Relaxed structures: Fm-3m Li2O(111) on P63/mmc K3P(10-10)

6 cells of Li2O(111) on 1 of K3P(10-10), with [1-21] along [1-210]; the film is strained by +2.9% and +0.9% in the plane and −0.7% along its normal. The learned potential PET-MAD placed the film on the substrate, for up to three pairs of terminations. DFT then relaxed up to 6 Å on each side of the interface, with the rest of the substrate held and the rest of the film rigid, and the same atoms of each slab alone.

The interface (30 K, 84 Li, 42 O and 10 P atoms), relaxed in r2SCAN+rVV10:
166
Lattice="5.6418 0 0 0 9.967 0 0 0 56" pbc="T T F"
K 2.826 7.478 6.666
K 5.64 0.736 8.194
K 5.637 4.244 8.185
P 5.631 7.471 8.436
P 2.815 2.488 9.815
K 2.814 5.769 9.985
K 2.818 9.175 9.992
K 5.638 2.49 11.485
K 0 7.466 11.65
K 2.821 0.808 13.22
K 2.821 4.175 13.22
P 2.821 7.475 13.22
P 0 2.492 14.848
K 0 5.792 14.848
K 0 9.159 14.848
K 2.821 2.492 16.477
K 2.821 7.475 16.477
K 0 0.808 18.106
K 0 4.175 18.106
P 0 7.475 18.106
P 2.821 2.492 19.734
K 2.821 5.792 19.734
K 2.821 9.159 19.734
K 0 2.492 21.363
K 0 7.475 21.363
K 2.821 0.808 22.991
K 2.821 4.175 22.991
P 2.821 7.475 22.991
P 0 2.492 24.62
K 0 5.792 24.62
K 0 9.159 24.62
K 2.81 2.492 26.105
K 2.816 7.463 26.391
K 5.605 0.803 27.88
K 5.612 4.185 27.887
P 5.631 7.475 28.098
P 2.73 2.488 29.177
K 2.76 5.742 29.721
K 2.754 9.183 29.7
K 5.335 2.478 31.173
Li 2.279 2.48 31.381
Li 0.337 5.86 32.501
Li 0.336 9.064 32.501
Li 3.207 7.464 32.606
Li 3.229 0.689 32.727
Li 3.229 4.266 32.73
O 2.401 2.478 33.12
O 2.239 5.838 33.076
O 2.238 9.087 33.078
O 5.027 0.689 33.166
O 5.026 4.268 33.163
O 5.055 7.465 33.195
Li 1.187 0.941 33.695
Li 1.185 4.012 33.694
Li 4.312 2.477 33.766
Li 4.174 5.871 33.844
Li 1.28 7.462 33.793
Li 4.175 9.055 33.847
Li 5.054 0.78 35.118
Li 2.317 2.477 35.066
Li 5.053 4.177 35.117
Li 2.213 5.763 35.054
Li 2.213 9.16 35.056
Li 5.07 7.462 35.16
O 1.304 0.828 35.716
O 4.149 2.478 35.739
O 1.304 4.128 35.715
O 1.292 7.461 35.744
O 4.108 5.807 35.763
O 4.108 9.116 35.764
Li 3.173 0.812 36.4
Li 0.375 2.478 36.373
Li 3.173 4.143 36.399
Li 0.366 5.798 36.405
Li 3.151 7.461 36.39
Li 0.366 9.125 36.406
Li 1.291 0.817 37.699
Li 4.112 2.478 37.699
Li 1.291 4.139 37.699
Li 4.112 5.8 37.699
Li 1.291 7.461 37.699
Li 4.112 9.122 37.699
O 3.172 0.817 38.353
O 0.351 2.478 38.353
O 3.172 4.139 38.353
O 0.351 5.8 38.353
O 3.172 7.461 38.353
O 0.351 9.122 38.353
Li 5.053 0.817 39.007
Li 2.232 2.478 39.007
Li 5.053 4.139 39.007
Li 2.232 5.8 39.007
Li 5.053 7.461 39.007
Li 2.232 9.122 39.007
Li 3.172 0.817 40.315
Li 0.351 2.478 40.315
Li 3.172 4.139 40.315
Li 0.351 5.8 40.315
Li 3.172 7.461 40.315
Li 0.351 9.122 40.315
O 5.053 0.817 40.969
O 2.232 2.478 40.969
O 5.053 4.139 40.969
O 2.232 5.8 40.969
O 5.053 7.461 40.969
O 2.232 9.122 40.969
Li 1.291 0.817 41.623
Li 4.112 2.478 41.623
Li 1.291 4.139 41.623
Li 4.112 5.8 41.623
Li 1.291 7.461 41.623
Li 4.112 9.122 41.623
Li 5.053 0.817 42.931
Li 2.232 2.478 42.931
Li 5.053 4.139 42.931
Li 2.232 5.8 42.931
Li 5.053 7.461 42.931
Li 2.232 9.122 42.931
O 1.291 0.817 43.585
O 4.112 2.478 43.585
O 1.291 4.139 43.585
O 4.112 5.8 43.585
O 1.291 7.461 43.585
O 4.112 9.122 43.585
Li 3.172 0.817 44.239
Li 0.351 2.478 44.239
Li 3.172 4.139 44.239
Li 0.351 5.8 44.239
Li 3.172 7.461 44.239
Li 0.351 9.122 44.239
Li 1.286 0.816 45.535
Li 4.107 2.477 45.535
Li 1.286 4.138 45.535
Li 4.107 5.799 45.535
Li 1.286 7.46 45.535
Li 4.107 9.121 45.535
O 3.168 0.817 46.177
O 0.348 2.478 46.177
O 3.168 4.139 46.177
O 0.348 5.8 46.177
O 3.168 7.461 46.177
O 0.348 9.122 46.177
Li 5.04 0.815 46.824
Li 2.219 2.476 46.824
Li 5.04 4.137 46.824
Li 2.219 5.798 46.824
Li 5.04 7.46 46.824
Li 2.219 9.121 46.824
Li 3.158 0.819 48.125
Li 0.337 2.48 48.125
Li 3.158 4.141 48.125
Li 0.337 5.802 48.125
Li 3.158 7.463 48.125
Li 0.337 9.124 48.125
O 5.035 0.815 48.776
O 2.214 2.476 48.776
O 5.035 4.138 48.776
O 2.214 5.799 48.776
O 5.035 7.46 48.776
O 2.214 9.121 48.776
Li 1.262 0.816 49.389
Li 4.083 2.477 49.389
Li 1.262 4.138 49.389
Li 4.083 5.799 49.389
Li 1.262 7.461 49.389
Li 4.083 9.122 49.389

The strained slab of Fm-3m Li2O(111) alone (84 Li and 42 O atoms), relaxed in r2SCAN+rVV10:
126
Lattice="5.6418 0 0 0 9.967 0 0 0 30.24" pbc="T T F"
Li 3.189 0.814 6.7
Li 0.368 2.476 6.7
Li 3.189 4.137 6.7
Li 0.368 5.798 6.7
Li 3.189 7.459 6.7
Li 0.368 9.12 6.7
O 5.062 0.815 7.313
O 2.241 2.476 7.313
O 5.062 4.137 7.313
O 2.241 5.798 7.313
O 5.062 7.46 7.313
O 2.241 9.121 7.313
Li 1.297 0.815 7.965
Li 4.117 2.476 7.965
Li 1.297 4.137 7.965
Li 4.117 5.799 7.965
Li 1.297 7.46 7.965
Li 4.117 9.121 7.965
Li 5.052 0.816 9.264
Li 2.231 2.477 9.264
Li 5.052 4.139 9.264
Li 2.231 5.8 9.264
Li 5.052 7.461 9.264
Li 2.231 9.122 9.264
O 1.289 0.818 9.912
O 4.11 2.479 9.912
O 1.289 4.14 9.912
O 4.11 5.801 9.912
O 1.289 7.462 9.912
O 4.11 9.123 9.912
Li 3.166 0.817 10.555
Li 0.345 2.478 10.555
Li 3.166 4.139 10.555
Li 0.345 5.8 10.555
Li 3.166 7.462 10.555
Li 0.345 9.123 10.555
Li 1.279 0.818 11.849
Li 4.1 2.48 11.849
Li 1.279 4.141 11.849
Li 4.1 5.802 11.849
Li 1.279 7.463 11.849
Li 4.1 9.124 11.849
O 3.16 0.818 12.503
O 0.339 2.48 12.503
O 3.16 4.141 12.503
O 0.339 5.802 12.503
O 3.16 7.463 12.503
O 0.339 9.124 12.503
Li 5.041 0.818 13.157
Li 2.22 2.48 13.157
Li 5.041 4.141 13.157
Li 2.22 5.802 13.157
Li 5.041 7.463 13.157
Li 2.22 9.124 13.157
Li 3.16 0.818 14.465
Li 0.339 2.48 14.465
Li 3.16 4.141 14.465
Li 0.339 5.802 14.465
Li 3.16 7.463 14.465
Li 0.339 9.124 14.465
O 5.041 0.818 15.119
O 2.22 2.48 15.119
O 5.041 4.141 15.119
O 2.22 5.802 15.119
O 5.041 7.463 15.119
O 2.22 9.124 15.119
Li 1.279 0.818 15.773
Li 4.1 2.48 15.773
Li 1.279 4.141 15.773
Li 4.1 5.802 15.773
Li 1.279 7.463 15.773
Li 4.1 9.124 15.773
Li 5.041 0.818 17.081
Li 2.22 2.48 17.081
Li 5.041 4.141 17.081
Li 2.22 5.802 17.081
Li 5.041 7.463 17.081
Li 2.22 9.124 17.081
O 1.279 0.818 17.736
O 4.1 2.48 17.736
O 1.279 4.141 17.736
O 4.1 5.802 17.736
O 1.279 7.463 17.736
O 4.1 9.124 17.736
Li 3.16 0.818 18.39
Li 0.339 2.48 18.39
Li 3.16 4.141 18.39
Li 0.339 5.802 18.39
Li 3.16 7.463 18.39
Li 0.339 9.124 18.39
Li 1.274 0.817 19.685
Li 4.095 2.479 19.685
Li 1.274 4.14 19.685
Li 4.095 5.801 19.685
Li 1.274 7.462 19.685
Li 4.095 9.123 19.685
O 3.157 0.818 20.328
O 0.336 2.479 20.328
O 3.157 4.141 20.328
O 0.336 5.802 20.328
O 3.157 7.463 20.328
O 0.336 9.124 20.328
Li 5.028 0.817 20.975
Li 2.207 2.478 20.975
Li 5.028 4.139 20.975
Li 2.207 5.8 20.975
Li 5.028 7.461 20.975
Li 2.207 9.122 20.975
Li 3.146 0.82 22.276
Li 0.325 2.482 22.276
Li 3.146 4.143 22.276
Li 0.325 5.804 22.276
Li 3.146 7.465 22.276
Li 0.325 9.126 22.276
O 5.023 0.817 22.927
O 2.202 2.478 22.927
O 5.023 4.139 22.927
O 2.202 5.801 22.927
O 5.023 7.462 22.927
O 2.202 9.123 22.927
Li 1.25 0.818 23.54
Li 4.071 2.479 23.54
Li 1.25 4.14 23.54
Li 4.071 5.801 23.54
Li 1.25 7.462 23.54
Li 4.071 9.123 23.54
